Relaxed structures from a DFT study of SF6 adsorbed on bare β-Ga2O3(010)

They can include metastable forms and reference structures, such as a clean host or a free molecule. Learned potentials proposed many of the starting structures, and made any amorphous part.

A slab (F6Ga48O72S), relaxed in r2SCAN+rVV10 with the first 40 atoms held:
127
Lattice="11.595 0 0 -2.9132 11.8541 0 0 0 29" pbc="T T F"
O 1.456 0.069 5.014
O 7.253 0.069 5.014
O 1.499 3.641 5.036
O 7.296 3.641 5.036
O 4.134 3.983 5
O 9.931 3.983 5
O -1.263 7.878 5.001
O 4.535 7.878 5.001
O 1.372 8.219 5.035
O 7.17 8.219 5.035
O 1.415 11.791 5.014
O 7.213 11.791 5.014
Ga 1.415 1.8 5.404
Ga 7.213 1.8 5.404
Ga -0.049 4.481 5.366
Ga 5.748 4.481 5.366
Ga 2.92 7.38 5.366
Ga 8.718 7.38 5.366
Ga 1.456 10.06 5.404
Ga 7.253 10.06 5.404
Ga 4.34 0.983 6.488
Ga 10.137 0.983 6.488
Ga 3.006 4.064 6.47
Ga 8.803 4.064 6.47
Ga -0.135 7.796 6.471
Ga 5.663 7.796 6.471
Ga -1.469 10.877 6.488
Ga 4.329 10.877 6.488
O 0.099 5.854 6.574
O 5.896 5.854 6.574
O 2.772 6.006 6.574
O 8.57 6.006 6.574
O 0.068 2.008 6.723
O 5.866 2.008 6.723
O 2.818 2.07 6.684
O 8.616 2.07 6.684
O 0.053 9.79 6.684
O 5.85 9.79 6.684
O 2.803 9.852 6.723
O 8.6 9.852 6.723
O 4.291 0.008 8.094
O 7.291 0.001 8.089
O 10.088 0.005 8.089
O 1.561 3.878 8.125
O 7.356 3.877 8.129
O 4.186 4.072 8.057
O 9.982 4.069 8.059
O -1.315 7.788 8.057
O 4.484 7.79 8.059
O 1.31 7.982 8.125
O 7.11 7.982 8.128
O -1.42 11.852 8.094
Ga 1.328 1.905 8.245
Ga 7.122 1.907 8.246
Ga 0.007 4.918 8.193
Ga 5.804 4.922 8.195
Ga 2.865 6.942 8.193
Ga 8.662 6.938 8.195
Ga 1.544 9.955 8.245
Ga 7.344 9.953 8.246
Ga 3.002 4.027 9.547
Ga -0.131 7.833 9.547
Ga 4.32 1.012 9.612
Ga 10.119 1.012 9.601
Ga 8.8 4.021 9.551
Ga 5.667 7.839 9.551
Ga -1.448 10.848 9.612
Ga 4.347 10.848 9.601
O 0.143 1.864 9.737
O 5.94 1.859 9.741
O 2.768 2.056 9.67
O 8.566 2.054 9.67
O 0.037 5.925 9.705
O 2.835 5.935 9.705
O 5.838 5.933 9.706
O 8.629 5.927 9.706
O 0.104 9.804 9.67
O 5.901 9.806 9.67
O 2.729 9.996 9.737
O 8.526 10.001 9.741
O 1.508 3.866 11.111
O 4.262 3.936 11.063
O 7.303 3.859 11.117
O 10.057 3.923 11.076
O -1.39 7.923 11.063
O 4.41 7.938 11.077
O 1.364 7.993 11.11
O 7.164 8.001 11.117
O 4.226 0.07 11.228
O 10.027 0.08 11.224
O -1.355 11.791 11.228
O 4.44 11.78 11.224
Ga 1.323 1.877 11.326
Ga 7.106 1.868 11.334
Ga -0.013 4.951 11.308
Ga 5.787 4.954 11.306
Ga 2.885 6.909 11.308
Ga 8.68 6.906 11.306
Ga 1.549 9.983 11.326
Ga 7.361 9.992 11.334
Ga 10.172 1.461 12.421
Ga 2.921 4.135 12.381
Ga 8.707 4.133 12.391
Ga -0.049 7.725 12.381
Ga 5.759 7.726 12.391
Ga 4.295 10.398 12.421
Ga 4.368 1.415 12.464
Ga -1.496 10.446 12.465
O 5.982 1.939 12.804
O 0.191 1.953 12.798
O 2.832 2.3 12.751
O 8.625 2.296 12.769
O 2.874 5.863 12.783
O 8.668 5.863 12.784
O -0.002 5.997 12.783
O 5.798 5.997 12.784
O 0.039 9.56 12.75
O 5.842 9.563 12.769
O 2.68 9.907 12.798
O 8.484 9.921 12.804
F 4.014 0.063 14.506
F -1.143 11.801 14.494
S 2.886 0.004 15.646
F 2.799 1.562 15.624
F 0.06 10.299 15.621
F 3.999 0.064 16.741
F -1.151 11.795 16.728

A slab (F6Ga48O72S), relaxed in r2SCAN+rVV10 with the first 40 atoms held:
127
Lattice="11.595 0 0 -2.9132 11.8541 0 0 0 29" pbc="T T F"
O 1.456 0.069 5.014
O 7.253 0.069 5.014
O 1.499 3.641 5.036
O 7.296 3.641 5.036
O 4.134 3.983 5
O 9.931 3.983 5
O -1.263 7.878 5.001
O 4.535 7.878 5.001
O 1.372 8.219 5.035
O 7.17 8.219 5.035
O 1.415 11.791 5.014
O 7.213 11.791 5.014
Ga 1.415 1.8 5.404
Ga 7.213 1.8 5.404
Ga -0.049 4.481 5.366
Ga 5.748 4.481 5.366
Ga 2.92 7.38 5.366
Ga 8.718 7.38 5.366
Ga 1.456 10.06 5.404
Ga 7.253 10.06 5.404
Ga 4.34 0.983 6.488
Ga 10.137 0.983 6.488
Ga 3.006 4.064 6.47
Ga 8.803 4.064 6.47
Ga -0.135 7.796 6.471
Ga 5.663 7.796 6.471
Ga -1.469 10.877 6.488
Ga 4.329 10.877 6.488
O 0.099 5.854 6.574
O 5.896 5.854 6.574
O 2.772 6.006 6.574
O 8.57 6.006 6.574
O 0.068 2.008 6.723
O 5.866 2.008 6.723
O 2.818 2.07 6.684
O 8.616 2.07 6.684
O 0.053 9.79 6.684
O 5.85 9.79 6.684
O 2.803 9.852 6.723
O 8.6 9.852 6.723
O 1.493 0.001 8.089
O 4.291 0.005 8.089
O 10.088 0.008 8.094
O 1.558 3.878 8.129
O 7.358 3.878 8.126
O 4.184 4.07 8.059
O 9.983 4.072 8.057
O -1.314 7.79 8.059
O 4.482 7.788 8.058
O 1.312 7.982 8.129
O 7.107 7.982 8.126
O 4.377 11.852 8.094
Ga 1.324 1.907 8.246
Ga 7.125 1.905 8.245
Ga 0.006 4.922 8.195
Ga 5.804 4.918 8.193
Ga 2.864 6.938 8.195
Ga 8.662 6.942 8.193
Ga 1.546 9.953 8.246
Ga 7.341 9.955 8.245
Ga 8.799 4.027 9.547
Ga 5.666 7.833 9.548
Ga 4.321 1.012 9.601
Ga 10.116 1.012 9.612
Ga 3.001 4.021 9.551
Ga -0.131 7.839 9.552
Ga -1.452 10.848 9.602
Ga 4.348 10.848 9.612
O 0.142 1.858 9.741
O 5.939 1.864 9.738
O 2.767 2.054 9.67
O 8.564 2.056 9.67
O 0.039 5.933 9.707
O 2.83 5.927 9.706
O 5.833 5.925 9.706
O 8.631 5.935 9.705
O 0.102 9.806 9.67
O 5.9 9.804 9.67
O 2.727 10.002 9.741
O 8.525 9.996 9.738
O 1.503 3.86 11.118
O 4.258 3.923 11.077
O 7.304 3.866 11.111
O 10.058 3.936 11.064
O -1.389 7.937 11.077
O 4.406 7.923 11.063
O 1.365 8 11.117
O 7.16 7.994 11.111
O 4.228 0.08 11.224
O 10.022 0.069 11.228
O -1.359 11.78 11.225
O 4.441 11.791 11.229
Ga 1.306 1.868 11.335
Ga 7.118 1.877 11.327
Ga -0.012 4.954 11.307
Ga 5.783 4.951 11.308
Ga 2.881 6.906 11.306
Ga 8.681 6.909 11.308
Ga 1.562 9.992 11.334
Ga 7.344 9.983 11.327
Ga 4.372 1.462 12.421
Ga 2.908 4.134 12.391
Ga 8.716 4.135 12.381
Ga -0.04 7.726 12.391
Ga 5.747 7.725 12.381
Ga -1.505 10.398 12.421
Ga 10.163 1.415 12.465
Ga 4.299 10.445 12.465
O 0.183 1.939 12.805
O 5.986 1.954 12.798
O 2.825 2.296 12.769
O 8.628 2.3 12.751
O 2.869 5.864 12.784
O 8.67 5.863 12.783
O -0.001 5.997 12.784
O 5.793 5.997 12.784
O 0.042 9.564 12.769
O 5.835 9.56 12.751
O 2.685 9.919 12.804
O 8.476 9.908 12.799
F 9.794 0.063 14.505
F 4.637 11.795 14.495
S 8.667 0.004 15.646
F 8.576 1.562 15.62
F 5.845 10.299 15.625
F 9.78 0.07 16.74
F 4.631 11.794 16.729

A slab (F6Ga48O72S), relaxed in r2SCAN+rVV10 with the first 40 atoms held:
127
Lattice="11.595 0 0 -2.9132 11.8541 0 0 0 29" pbc="T T F"
O 1.456 0.069 5.014
O 7.253 0.069 5.014
O 1.499 3.641 5.036
O 7.296 3.641 5.036
O 4.134 3.983 5
O 9.931 3.983 5
O -1.263 7.878 5.001
O 4.535 7.878 5.001
O 1.372 8.219 5.035
O 7.17 8.219 5.035
O 1.415 11.791 5.014
O 7.213 11.791 5.014
Ga 1.415 1.8 5.404
Ga 7.213 1.8 5.404
Ga -0.049 4.481 5.366
Ga 5.748 4.481 5.366
Ga 2.92 7.38 5.366
Ga 8.718 7.38 5.366
Ga 1.456 10.06 5.404
Ga 7.253 10.06 5.404
Ga 4.34 0.983 6.488
Ga 10.137 0.983 6.488
Ga 3.006 4.064 6.47
Ga 8.803 4.064 6.47
Ga -0.135 7.796 6.471
Ga 5.663 7.796 6.471
Ga -1.469 10.877 6.488
Ga 4.329 10.877 6.488
O 0.099 5.854 6.574
O 5.896 5.854 6.574
O 2.772 6.006 6.574
O 8.57 6.006 6.574
O 0.068 2.008 6.723
O 5.866 2.008 6.723
O 2.818 2.07 6.684
O 8.616 2.07 6.684
O 0.053 9.79 6.684
O 5.85 9.79 6.684
O 2.803 9.852 6.723
O 8.6 9.852 6.723
O 1.494 -0.001 8.09
O 4.292 0.008 8.095
O 7.291 0.001 8.089
O 10.089 0.005 8.089
O 1.559 3.878 8.127
O 7.356 3.878 8.129
O 4.184 4.072 8.057
O 9.981 4.07 8.059
O -1.315 7.789 8.06
O 4.484 7.791 8.059
O 1.309 7.982 8.125
O 7.11 7.982 8.129
Ga 1.328 1.906 8.246
Ga 7.123 1.907 8.247
Ga 0.005 4.919 8.194
Ga 5.802 4.921 8.194
Ga 2.864 6.943 8.192
Ga 8.662 6.937 8.195
Ga 1.544 9.955 8.243
Ga 7.344 9.953 8.245
Ga 3 4.027 9.549
Ga 4.321 1.011 9.617
Ga 10.119 1.012 9.602
Ga 8.798 4.02 9.552
Ga -0.131 7.833 9.551
Ga 5.667 7.838 9.551
Ga -1.449 10.849 9.605
Ga 4.346 10.849 9.601
O 0.146 1.856 9.741
O 5.941 1.858 9.741
O 2.768 2.053 9.671
O 8.566 2.053 9.668
O 0.032 5.926 9.708
O 2.831 5.936 9.704
O 5.84 5.932 9.705
O 8.632 5.929 9.708
O 0.104 9.803 9.672
O 5.901 9.807 9.672
O 2.731 9.991 9.734
O 8.526 10 9.74
O 1.508 3.864 11.108
O 4.26 3.942 11.059
O 7.304 3.86 11.116
O 10.057 3.919 11.076
O -1.391 7.934 11.074
O 4.41 7.935 11.076
O 1.36 7.991 11.112
O 7.163 7.999 11.116
O 4.231 0.062 11.229
O 10.021 0.079 11.223
O -1.352 11.776 11.229
O 4.434 11.778 11.226
Ga 1.328 1.87 11.333
Ga 7.099 1.869 11.337
Ga -0.012 4.944 11.307
Ga 5.786 4.953 11.306
Ga 2.885 6.907 11.308
Ga 8.68 6.907 11.308
Ga 1.553 9.979 11.322
Ga 7.351 9.993 11.33
Ga 10.171 1.458 12.424
Ga 2.921 4.131 12.38
Ga 8.708 4.132 12.391
Ga -0.044 7.715 12.39
Ga 5.76 7.723 12.392
Ga -1.502 10.397 12.428
Ga 4.294 10.392 12.417
Ga 4.361 1.394 12.485
O 2.83 2.299 12.747
O 0.192 1.944 12.799
O 5.974 1.946 12.802
O 8.623 2.294 12.769
O 2.872 5.861 12.782
O 8.67 5.862 12.783
O -0.004 5.987 12.784
O 5.799 5.994 12.784
O 0.038 9.547 12.775
O 5.84 9.561 12.77
O 2.683 9.885 12.791
O 8.476 9.916 12.803
F 3.909 0.015 14.262
F 3.004 11.772 15.268
F 4.51 1.55 15.773
F 1.444 10.28 15.762
S 1.531 11.836 15.799
F 2.952 0.056 16.276
F 2.032 11.812 17.278

A slab (F6Ga48O72S), relaxed in r2SCAN+rVV10 with the first 40 atoms held:
127
Lattice="11.595 0 0 -2.9132 11.8541 0 0 0 29" pbc="T T F"
O 1.456 0.069 5.014
O 7.253 0.069 5.014
O 1.499 3.641 5.036
O 7.296 3.641 5.036
O 4.134 3.983 5
O 9.931 3.983 5
O -1.263 7.878 5.001
O 4.535 7.878 5.001
O 1.372 8.219 5.035
O 7.17 8.219 5.035
O 1.415 11.791 5.014
O 7.213 11.791 5.014
Ga 1.415 1.8 5.404
Ga 7.213 1.8 5.404
Ga -0.049 4.481 5.366
Ga 5.748 4.481 5.366
Ga 2.92 7.38 5.366
Ga 8.718 7.38 5.366
Ga 1.456 10.06 5.404
Ga 7.253 10.06 5.404
Ga 4.34 0.983 6.488
Ga 10.137 0.983 6.488
Ga 3.006 4.064 6.47
Ga 8.803 4.064 6.47
Ga -0.135 7.796 6.471
Ga 5.663 7.796 6.471
Ga -1.469 10.877 6.488
Ga 4.329 10.877 6.488
O 0.099 5.854 6.574
O 5.896 5.854 6.574
O 2.772 6.006 6.574
O 8.57 6.006 6.574
O 0.068 2.008 6.723
O 5.866 2.008 6.723
O 2.818 2.07 6.684
O 8.616 2.07 6.684
O 0.053 9.79 6.684
O 5.85 9.79 6.684
O 2.803 9.852 6.723
O 8.6 9.852 6.723
O 4.29 0.007 8.09
O 7.29 0.001 8.089
O 10.088 0.005 8.089
O 1.562 3.878 8.126
O 7.356 3.877 8.129
O 4.185 4.071 8.06
O 9.981 4.07 8.059
O -1.313 7.788 8.058
O 4.485 7.79 8.06
O 1.312 7.982 8.127
O 7.11 7.982 8.128
O -1.421 11.851 8.095
Ga 1.327 1.905 8.243
Ga 7.122 1.907 8.246
Ga 0.007 4.917 8.192
Ga 5.804 4.922 8.195
Ga 2.866 6.94 8.194
Ga 8.663 6.939 8.194
Ga 1.543 9.954 8.247
Ga 7.343 9.953 8.246
Ga -0.129 7.833 9.549
Ga 4.32 1.011 9.605
Ga 10.12 1.01 9.601
Ga 3.002 4.027 9.551
Ga 8.799 4.023 9.551
Ga 5.668 7.839 9.552
Ga -1.45 10.849 9.617
Ga 4.347 10.848 9.602
O 0.14 1.869 9.734
O 5.94 1.859 9.74
O 2.767 2.056 9.672
O 8.566 2.053 9.672
O 0.04 5.924 9.704
O 2.839 5.934 9.708
O 5.833 5.931 9.708
O 8.626 5.928 9.706
O 0.103 9.807 9.671
O 5.9 9.807 9.668
O 2.725 10.004 9.741
O 8.524 10.002 9.739
O 1.512 3.87 11.111
O 4.262 3.925 11.075
O 7.302 3.861 11.116
O 10.055 3.925 11.076
O -1.389 7.918 11.059
O 4.409 7.941 11.077
O 1.363 7.996 11.109
O 7.161 7.999 11.114
O 4.222 0.083 11.229
O 10.033 0.082 11.227
O -1.361 11.797 11.23
O 4.445 11.781 11.224
Ga 1.319 1.881 11.321
Ga 7.115 1.868 11.33
Ga -0.014 4.953 11.308
Ga 5.785 4.953 11.308
Ga 2.883 6.915 11.308
Ga 8.679 6.909 11.306
Ga 1.543 9.99 11.333
Ga 7.366 9.99 11.335
Ga 4.372 1.463 12.429
Ga 10.172 1.471 12.415
Ga 2.915 4.144 12.39
Ga 8.706 4.138 12.392
Ga -0.051 7.729 12.381
Ga 5.758 7.728 12.391
Ga 4.295 10.402 12.424
Ga -1.491 10.464 12.485
O 0.041 9.561 12.748
O 5.99 1.944 12.803
O 0.187 1.981 12.788
O 2.832 2.311 12.775
O 8.625 2.3 12.77
O 2.875 5.872 12.784
O 8.667 5.867 12.784
O -0.001 5.999 12.782
O 5.796 5.998 12.783
O 5.843 9.566 12.769
O 2.679 9.917 12.799
O 8.492 9.906 12.797
F -1.082 11.835 14.281
F 11.369 0.084 15.187
F 1.303 1.592 15.73
S 1.22 0.037 15.789
F -1.751 10.323 15.786
F -0.226 11.832 16.339
F 0.647 0.083 17.241
